Relaxed structures from a DFT study of CH3CH(CH3)CH3 adsorbed on Al-terminated RuAl(100)

They can include metastable forms and reference structures, such as a clean host or a free molecule. Learned potentials proposed many of the starting structures, and made any amorphous part.

A slab (Al48C4H10Ru36), relaxed in rev-vdW-DF2 with the first 48 atoms held:
98
Lattice="10.7907 0 0 -4.1503 9.9606 0 0 0 27.5" pbc="T T F"
Al 0 0 6
Al 4.15 0.83 6
Al 8.3 1.66 6
Al 1.66 2.49 6
Al 5.81 3.32 6
Al -0.83 4.15 6
Al 3.32 4.98 6
Al 7.471 5.81 6
Al 0.83 6.64 6
Al 4.98 7.471 6
Al -1.66 8.3 6
Al 2.49 9.131 6
Ru 2.075 0.415 7.496
Ru 6.225 1.245 7.496
Ru -0.415 2.075 7.496
Ru 3.735 2.905 7.496
Ru 7.886 3.735 7.496
Ru 1.245 4.565 7.496
Ru 5.395 5.395 7.496
Ru -1.245 6.225 7.496
Ru 2.905 7.056 7.496
Ru 7.055 7.886 7.496
Ru 0.415 8.716 7.496
Ru 4.565 9.546 7.496
Al 0 0 8.993
Al 4.15 0.83 8.993
Al 8.3 1.66 8.993
Al 1.66 2.49 8.993
Al 5.81 3.32 8.993
Al -0.83 4.15 8.993
Al 3.32 4.98 8.993
Al 7.471 5.81 8.993
Al 0.83 6.64 8.993
Al 4.98 7.471 8.993
Al -1.66 8.3 8.993
Al 2.49 9.131 8.993
Ru 2.075 0.415 10.489
Ru 6.225 1.245 10.489
Ru -0.415 2.075 10.489
Ru 3.735 2.905 10.489
Ru 7.886 3.735 10.489
Ru 1.245 4.565 10.489
Ru 5.395 5.395 10.489
Ru -1.245 6.225 10.489
Ru 2.905 7.056 10.489
Ru 7.055 7.886 10.489
Ru 0.415 8.716 10.489
Ru 4.565 9.546 10.489
Al 0 0 11.968
Al 4.15 0.83 11.966
Al 8.301 1.66 11.968
Al 1.66 2.49 11.968
Al 5.811 3.321 11.968
Al -0.83 4.15 11.968
Al 3.32 4.98 11.968
Al 7.471 5.81 11.968
Al 0.83 6.641 11.968
Al 4.98 7.471 11.968
Al -1.66 8.301 11.968
Al 2.491 9.13 11.968
Ru 2.075 0.415 13.534
Ru 6.226 1.245 13.53
Ru -0.417 2.076 13.533
Ru 3.735 2.905 13.531
Ru 7.886 3.736 13.533
Ru 1.244 4.566 13.533
Ru 5.396 5.396 13.532
Ru -1.245 6.225 13.533
Ru 2.906 7.054 13.533
Ru 7.055 7.885 13.532
Ru 0.416 8.715 13.532
Ru 4.567 9.545 13.534
Al 0.003 0 14.795
Al 4.152 0.831 14.786
Al 8.298 1.66 14.794
Al 1.66 2.49 14.791
Al 5.809 3.319 14.792
Al -0.83 4.151 14.795
Al 3.321 4.978 14.794
Al 7.471 5.81 14.796
Al 0.83 6.643 14.794
Al 4.98 7.471 14.795
Al -1.66 8.301 14.791
Al 2.489 9.131 14.792
H 4.119 0.839 17.021
C 4.074 0.824 18.14
H 2.102 1.756 18.145
H -1.587 9.212 18.132
H 3.454 2.916 18.205
H 0.091 8.61 18.182
H 6.191 0.309 18.283
H 5.868 2.06 18.294
C -0.583 9.403 18.543
C 5.493 1.083 18.64
C 3.109 1.931 18.556
H -0.647 9.32 19.641
H 5.52 1.081 19.742
H 3.021 1.974 19.654

A slab (Al48C4H10Ru36), relaxed in rev-vdW-DF2 with the first 48 atoms held:
98
Lattice="10.7907 0 0 -4.1503 9.9606 0 0 0 27.5" pbc="T T F"
Al 0 0 6
Al 4.15 0.83 6
Al 8.3 1.66 6
Al 1.66 2.49 6
Al 5.81 3.32 6
Al -0.83 4.15 6
Al 3.32 4.98 6
Al 7.471 5.81 6
Al 0.83 6.64 6
Al 4.98 7.471 6
Al -1.66 8.3 6
Al 2.49 9.131 6
Ru 2.075 0.415 7.496
Ru 6.225 1.245 7.496
Ru -0.415 2.075 7.496
Ru 3.735 2.905 7.496
Ru 7.886 3.735 7.496
Ru 1.245 4.565 7.496
Ru 5.395 5.395 7.496
Ru -1.245 6.225 7.496
Ru 2.905 7.056 7.496
Ru 7.055 7.886 7.496
Ru 0.415 8.716 7.496
Ru 4.565 9.546 7.496
Al 0 0 8.993
Al 4.15 0.83 8.993
Al 8.3 1.66 8.993
Al 1.66 2.49 8.993
Al 5.81 3.32 8.993
Al -0.83 4.15 8.993
Al 3.32 4.98 8.993
Al 7.471 5.81 8.993
Al 0.83 6.64 8.993
Al 4.98 7.471 8.993
Al -1.66 8.3 8.993
Al 2.49 9.131 8.993
Ru 2.075 0.415 10.489
Ru 6.225 1.245 10.489
Ru -0.415 2.075 10.489
Ru 3.735 2.905 10.489
Ru 7.886 3.735 10.489
Ru 1.245 4.565 10.489
Ru 5.395 5.395 10.489
Ru -1.245 6.225 10.489
Ru 2.905 7.056 10.489
Ru 7.055 7.886 10.489
Ru 0.415 8.716 10.489
Ru 4.565 9.546 10.489
Al 0 0 11.968
Al 4.15 0.83 11.968
Al 8.301 1.66 11.968
Al 1.66 2.49 11.968
Al 5.811 3.32 11.967
Al -0.83 4.15 11.968
Al 3.32 4.98 11.966
Al 7.47 5.81 11.968
Al 0.829 6.641 11.968
Al 4.98 7.47 11.968
Al -1.66 8.3 11.968
Al 2.49 9.13 11.968
Ru 2.075 0.414 13.532
Ru 6.226 1.244 13.533
Ru -0.415 2.075 13.533
Ru 3.735 2.905 13.531
Ru 7.887 3.735 13.533
Ru 1.244 4.565 13.531
Ru 5.395 5.395 13.533
Ru -1.246 6.226 13.534
Ru 2.905 7.056 13.532
Ru 7.056 7.886 13.532
Ru 0.414 8.716 13.533
Ru 4.566 9.546 13.533
Al 0 0 14.796
Al 4.149 0.833 14.794
Al 8.3 1.66 14.795
Al 1.661 2.491 14.792
Al 5.811 3.32 14.789
Al -0.827 4.15 14.795
Al 3.319 4.98 14.786
Al 7.468 5.81 14.794
Al 0.831 6.64 14.793
Al 4.98 7.47 14.791
Al -1.66 8.3 14.795
Al 2.491 9.128 14.794
H 3.414 4.927 17.026
H 5.528 4.1 18.037
H 4.247 2.861 18.122
C 3.507 4.914 18.143
H 4.926 6.57 18.12
H 1.797 3.571 18.335
H 3.222 7.075 18.255
H 1.373 5.3 18.389
C 4.551 3.855 18.486
C 3.952 6.312 18.565
C 2.128 4.559 18.693
H 4.691 3.79 19.578
H 4.058 6.368 19.661
H 2.149 4.529 19.795

A slab (Al48C4H10Ru36), relaxed in rev-vdW-DF2 with the first 48 atoms held:
98
Lattice="10.7907 0 0 -4.1503 9.9606 0 0 0 27.5" pbc="T T F"
Al 0 0 6
Al 4.15 0.83 6
Al 8.3 1.66 6
Al 1.66 2.49 6
Al 5.81 3.32 6
Al -0.83 4.15 6
Al 3.32 4.98 6
Al 7.471 5.81 6
Al 0.83 6.64 6
Al 4.98 7.471 6
Al -1.66 8.3 6
Al 2.49 9.131 6
Ru 2.075 0.415 7.496
Ru 6.225 1.245 7.496
Ru -0.415 2.075 7.496
Ru 3.735 2.905 7.496
Ru 7.886 3.735 7.496
Ru 1.245 4.565 7.496
Ru 5.395 5.395 7.496
Ru -1.245 6.225 7.496
Ru 2.905 7.056 7.496
Ru 7.055 7.886 7.496
Ru 0.415 8.716 7.496
Ru 4.565 9.546 7.496
Al 0 0 8.993
Al 4.15 0.83 8.993
Al 8.3 1.66 8.993
Al 1.66 2.49 8.993
Al 5.81 3.32 8.993
Al -0.83 4.15 8.993
Al 3.32 4.98 8.993
Al 7.471 5.81 8.993
Al 0.83 6.64 8.993
Al 4.98 7.471 8.993
Al -1.66 8.3 8.993
Al 2.49 9.131 8.993
Ru 2.075 0.415 10.489
Ru 6.225 1.245 10.489
Ru -0.415 2.075 10.489
Ru 3.735 2.905 10.489
Ru 7.886 3.735 10.489
Ru 1.245 4.565 10.489
Ru 5.395 5.395 10.489
Ru -1.245 6.225 10.489
Ru 2.905 7.056 10.489
Ru 7.055 7.886 10.489
Ru 0.415 8.716 10.489
Ru 4.565 9.546 10.489
Al -0.001 0 11.968
Al 4.151 0.83 11.968
Al 8.301 1.66 11.968
Al 1.66 2.49 11.968
Al 5.81 3.32 11.968
Al -0.83 4.151 11.968
Al 3.32 4.98 11.968
Al 7.471 5.81 11.968
Al 0.83 6.64 11.968
Al 4.981 7.471 11.968
Al -1.66 8.3 11.966
Al 2.49 9.13 11.968
Ru 2.075 0.416 13.53
Ru 6.226 1.246 13.532
Ru -0.416 2.076 13.533
Ru 3.736 2.906 13.533
Ru 7.885 3.735 13.532
Ru 1.246 4.564 13.533
Ru 5.395 5.395 13.533
Ru -1.245 6.226 13.533
Ru 2.907 7.055 13.533
Ru 7.055 7.886 13.531
Ru 0.415 8.716 13.531
Ru 4.564 9.546 13.533
Al 0.001 -0.001 14.793
Al 4.15 0.829 14.791
Al 8.301 1.66 14.795
Al 1.661 2.488 14.794
Al 5.81 3.321 14.796
Al -0.831 4.153 14.794
Al 3.32 4.981 14.795
Al 7.471 5.811 14.792
Al 0.831 6.64 14.789
Al 4.983 7.471 14.794
Al -1.661 8.302 14.786
Al 2.487 9.13 14.794
H -1.553 8.268 17.021
H -0.179 6.486 18.073
H 0.675 8.053 18.095
C -1.5 8.221 18.139
H 3.499 0.268 18.249
H 8.066 6.417 18.197
H 1.72 0.226 18.326
H 7.133 7.931 18.292
C -0.197 7.507 18.488
C -2.724 7.439 18.607
C -1.513 9.664 18.639
H -0.082 7.427 19.582
H -2.735 7.361 19.707
H -1.464 9.691 19.74

A slab (Al48C4H10Ru36), relaxed in rev-vdW-DF2 with the first 48 atoms held:
98
Lattice="10.7907 0 0 -4.1503 9.9606 0 0 0 27.5" pbc="T T F"
Al 0 0 6
Al 4.15 0.83 6
Al 8.3 1.66 6
Al 1.66 2.49 6
Al 5.81 3.32 6
Al -0.83 4.15 6
Al 3.32 4.98 6
Al 7.471 5.81 6
Al 0.83 6.64 6
Al 4.98 7.471 6
Al -1.66 8.3 6
Al 2.49 9.131 6
Ru 2.075 0.415 7.496
Ru 6.225 1.245 7.496
Ru -0.415 2.075 7.496
Ru 3.735 2.905 7.496
Ru 7.886 3.735 7.496
Ru 1.245 4.565 7.496
Ru 5.395 5.395 7.496
Ru -1.245 6.225 7.496
Ru 2.905 7.056 7.496
Ru 7.055 7.886 7.496
Ru 0.415 8.716 7.496
Ru 4.565 9.546 7.496
Al 0 0 8.993
Al 4.15 0.83 8.993
Al 8.3 1.66 8.993
Al 1.66 2.49 8.993
Al 5.81 3.32 8.993
Al -0.83 4.15 8.993
Al 3.32 4.98 8.993
Al 7.471 5.81 8.993
Al 0.83 6.64 8.993
Al 4.98 7.471 8.993
Al -1.66 8.3 8.993
Al 2.49 9.131 8.993
Ru 2.075 0.415 10.489
Ru 6.225 1.245 10.489
Ru -0.415 2.075 10.489
Ru 3.735 2.905 10.489
Ru 7.886 3.735 10.489
Ru 1.245 4.565 10.489
Ru 5.395 5.395 10.489
Ru -1.245 6.225 10.489
Ru 2.905 7.056 10.489
Ru 7.055 7.886 10.489
Ru 0.415 8.716 10.489
Ru 4.565 9.546 10.489
Al 0 0 11.967
Al 4.151 0.83 11.968
Al 8.3 1.66 11.968
Al 1.66 2.49 11.966
Al 5.81 3.32 11.968
Al -0.831 4.151 11.968
Al 3.32 4.98 11.968
Al 7.471 5.81 11.968
Al 0.83 6.64 11.968
Al 4.98 7.47 11.968
Al -1.66 8.301 11.968
Al 2.49 9.13 11.968
Ru 2.075 0.415 13.532
Ru 6.227 1.245 13.533
Ru -0.416 2.075 13.53
Ru 3.735 2.905 13.533
Ru 7.884 3.736 13.533
Ru 1.245 4.566 13.531
Ru 5.396 5.396 13.532
Ru -1.246 6.226 13.534
Ru 2.905 7.056 13.533
Ru 7.055 7.884 13.532
Ru 0.416 8.714 13.533
Ru 4.565 9.545 13.533
Al 0.001 0.001 14.79
Al 4.15 0.83 14.789
Al 8.303 1.661 14.794
Al 1.659 2.491 14.786
Al 5.808 3.32 14.794
Al -0.829 4.149 14.793
Al 3.32 4.979 14.793
Al 7.471 5.81 14.795
Al 0.831 6.638 14.795
Al 4.98 7.471 14.795
Al -1.661 8.303 14.794
Al 2.49 9.13 14.795
H 1.706 2.405 17.016
H 2.97 0.531 18.045
H 0.423 0.585 18.119
H 3.9 2.051 18.123
C 1.736 2.328 18.133
H -0.437 2.141 18.239
H 2.68 4.286 18.313
H 0.9 4.331 18.353
C 2.994 1.54 18.487
C 0.465 1.595 18.557
C 1.783 3.755 18.671
H 3.085 1.428 19.58
H 0.429 1.488 19.653
H 1.809 3.752 19.773

A slab (Al48C4H10Ru36), relaxed in rev-vdW-DF2 with the first 48 atoms held:
98
Lattice="10.7907 0 0 -4.1503 9.9606 0 0 0 27.5" pbc="T T F"
Al 0 0 6
Al 4.15 0.83 6
Al 8.3 1.66 6
Al 1.66 2.49 6
Al 5.81 3.32 6
Al -0.83 4.15 6
Al 3.32 4.98 6
Al 7.471 5.81 6
Al 0.83 6.64 6
Al 4.98 7.471 6
Al -1.66 8.3 6
Al 2.49 9.131 6
Ru 2.075 0.415 7.496
Ru 6.225 1.245 7.496
Ru -0.415 2.075 7.496
Ru 3.735 2.905 7.496
Ru 7.886 3.735 7.496
Ru 1.245 4.565 7.496
Ru 5.395 5.395 7.496
Ru -1.245 6.225 7.496
Ru 2.905 7.056 7.496
Ru 7.055 7.886 7.496
Ru 0.415 8.716 7.496
Ru 4.565 9.546 7.496
Al 0 0 8.993
Al 4.15 0.83 8.993
Al 8.3 1.66 8.993
Al 1.66 2.49 8.993
Al 5.81 3.32 8.993
Al -0.83 4.15 8.993
Al 3.32 4.98 8.993
Al 7.471 5.81 8.993
Al 0.83 6.64 8.993
Al 4.98 7.471 8.993
Al -1.66 8.3 8.993
Al 2.49 9.131 8.993
Ru 2.075 0.415 10.489
Ru 6.225 1.245 10.489
Ru -0.415 2.075 10.489
Ru 3.735 2.905 10.489
Ru 7.886 3.735 10.489
Ru 1.245 4.565 10.489
Ru 5.395 5.395 10.489
Ru -1.245 6.225 10.489
Ru 2.905 7.056 10.489
Ru 7.055 7.886 10.489
Ru 0.415 8.716 10.489
Ru 4.565 9.546 10.489
Al 0.001 0 11.968
Al 4.151 0.83 11.968
Al 8.3 1.66 11.966
Al 1.66 2.49 11.968
Al 5.81 3.32 11.967
Al -0.83 4.151 11.967
Al 3.32 4.981 11.968
Al 7.47 5.811 11.968
Al 0.831 6.641 11.968
Al 4.98 7.471 11.968
Al -1.66 8.301 11.968
Al 2.49 9.131 11.968
Ru 2.076 0.415 13.533
Ru 6.225 1.246 13.533
Ru -0.414 2.075 13.53
Ru 3.734 2.906 13.533
Ru 7.885 3.736 13.531
Ru 1.246 4.566 13.533
Ru 5.394 5.397 13.532
Ru -1.244 6.227 13.531
Ru 2.905 7.056 13.533
Ru 7.056 7.885 13.534
Ru 0.415 8.715 13.533
Ru 4.566 9.546 13.532
Al -0.001 0.002 14.793
Al 4.153 0.831 14.795
Al 8.302 1.661 14.787
Al 1.657 2.49 14.794
Al 5.81 3.321 14.789
Al -0.831 4.15 14.789
Al 3.32 4.981 14.795
Al 7.471 5.808 14.793
Al 0.83 6.64 14.795
Al 4.98 7.473 14.795
Al -1.66 8.301 14.795
Al 2.49 9.132 14.794
H 8.242 1.825 17.033
H 7.119 3.825 17.985
C 8.225 1.952 18.146
H 6.084 2.379 18.134
H -1.136 3.598 18.057
H -0.385 1.993 18.24
H 7.148 0.073 18.413
C 9.544 2.611 18.537
C 7.027 2.84 18.471
H 4.77 9.867 18.453
C 8.081 0.555 18.746
H 9.593 2.762 19.628
H 6.951 3.005 19.558
H 8.06 0.608 19.846
